Relaxed crystal structures

Th2N2ICl (P4mm), relaxed in r2SCAN+rVV10:
{"group": "P4mm", "cell": {"a": 4.08, "c": 8.08}, "sites": [["Th", "1a", 0, 0, 0.148], ["Th", "1b", 0.5, 0.5, 0.8632], ["I", "1a", 0, 0, 0.6168], ["Cl", "1b", 0.5, 0.5, 0.3249], ["N", "2c", 0.5, 0, 0.0026]]}

KIrP (P4/nmm), relaxed in r2SCAN+rVV10:
{"group": "P4/nmm", "origin": 1, "cell": {"a": 3.933, "c": 10.354}, "sites": [["Ir", "2a", 0, 0, 0], ["P", "2c", 0, 0.5, 0.124], ["K", "2c", 0, 0.5, 0.7052]]}

Y2O2ICl (P4mm), relaxed in r2SCAN+rVV10:
{"group": "P4mm", "cell": {"a": 3.864, "c": 8.242}, "sites": [["Y", "1a", 0, 0, 0.1415], ["Y", "1b", 0.5, 0.5, 0.8716], ["I", "1a", 0, 0, 0.6396], ["Cl", "1b", 0.5, 0.5, 0.3107], ["O", "2c", 0.5, 0, 0.0044]]}

LuYO2Cl2 (P4mm), relaxed in r2SCAN+rVV10:
{"group": "P4mm", "cell": {"a": 3.838, "c": 6.61}, "sites": [["Y", "1a", 0, 0, 0.166], ["Lu", "1b", 0.5, 0.5, 0.8315], ["Cl", "1a", 0, 0, 0.6258], ["Cl", "1b", 0.5, 0.5, 0.3678], ["O", "2c", 0.5, 0, -0.0069]]}

Zr2Si2TeS (P4mm), relaxed in r2SCAN+rVV10:
{"group": "P4mm", "cell": {"a": 3.586, "c": 9.132}, "sites": [["Zr", "1a", 0, 0, 0.239], ["Zr", "1b", 0.5, 0.5, 0.7665], ["Te", "1a", 0, 0, 0.6104], ["S", "1b", 0.5, 0.5, 0.3325], ["Si", "2c", 0.5, 0, -0.0004]]}

ScSiCl (P4/nmm), relaxed in r2SCAN+rVV10:
{"group": "P4/nmm", "origin": 1, "cell": {"a": 3.513, "c": 8.946}, "sites": [["Si", "2a", 0, 0, 0], ["Sc", "2c", 0, 0.5, 0.2357], ["Cl", "2c", 0, 0.5, 0.6373]]}

Hf2Si2TeS (P4mm), relaxed in r2SCAN+rVV10:
{"group": "P4mm", "cell": {"a": 3.555, "c": 9.082}, "sites": [["Hf", "1a", 0, 0, 0.235], ["Hf", "1b", 0.5, 0.5, 0.7682], ["Te", "1a", 0, 0, 0.6109], ["S", "1b", 0.5, 0.5, 0.3305], ["Si", "2c", 0.5, 0, -0.002]]}

Y2O2BrCl (P4mm), relaxed in r2SCAN+rVV10:
{"group": "P4mm", "cell": {"a": 3.834, "c": 7.515}, "sites": [["Y", "1a", 0, 0, 0.148], ["Y", "1b", 0.5, 0.5, 0.8476], ["Br", "1a", 0, 0, 0.6318], ["Cl", "1b", 0.5, 0.5, 0.3307], ["O", "2c", 0.5, 0, -0.0044]]}

Y2O2BrCl (P4mm), relaxed in HSE06+D3:
{"group": "P4mm", "cell": {"a": 3.833, "c": 7.113}, "sites": [["Y", "1a", 0, 0, 0.154], ["Y", "1b", 0.5, 0.5, 0.8411], ["Br", "1a", 0, 0, 0.621], ["Cl", "1b", 0.5, 0.5, 0.3412], ["O", "2c", 0.5, 0, -0.0051]]}

Th2N2IBr (P4mm), relaxed in r2SCAN+rVV10:
{"group": "P4mm", "cell": {"a": 4.084, "c": 8.597}, "sites": [["Th", "1a", 0, 0, 0.134], ["Th", "1b", 0.5, 0.5, 0.8669], ["I", "1a", 0, 0, 0.6362], ["Br", "1b", 0.5, 0.5, 0.3277], ["N", "2c", 0.5, 0, -0.0006]]}

U2N2ICl (P4mm), relaxed in r2SCAN+rVV10:
{"group": "P4mm", "cell": {"a": 3.953, "c": 8.003}, "sites": [["U", "1a", 0, 0, 0.138], ["U", "1b", 0.5, 0.5, 0.8529], ["I", "1a", 0, 0, 0.6146], ["Cl", "1b", 0.5, 0.5, 0.3112], ["N", "2c", 0.5, 0, -0.0085]]}
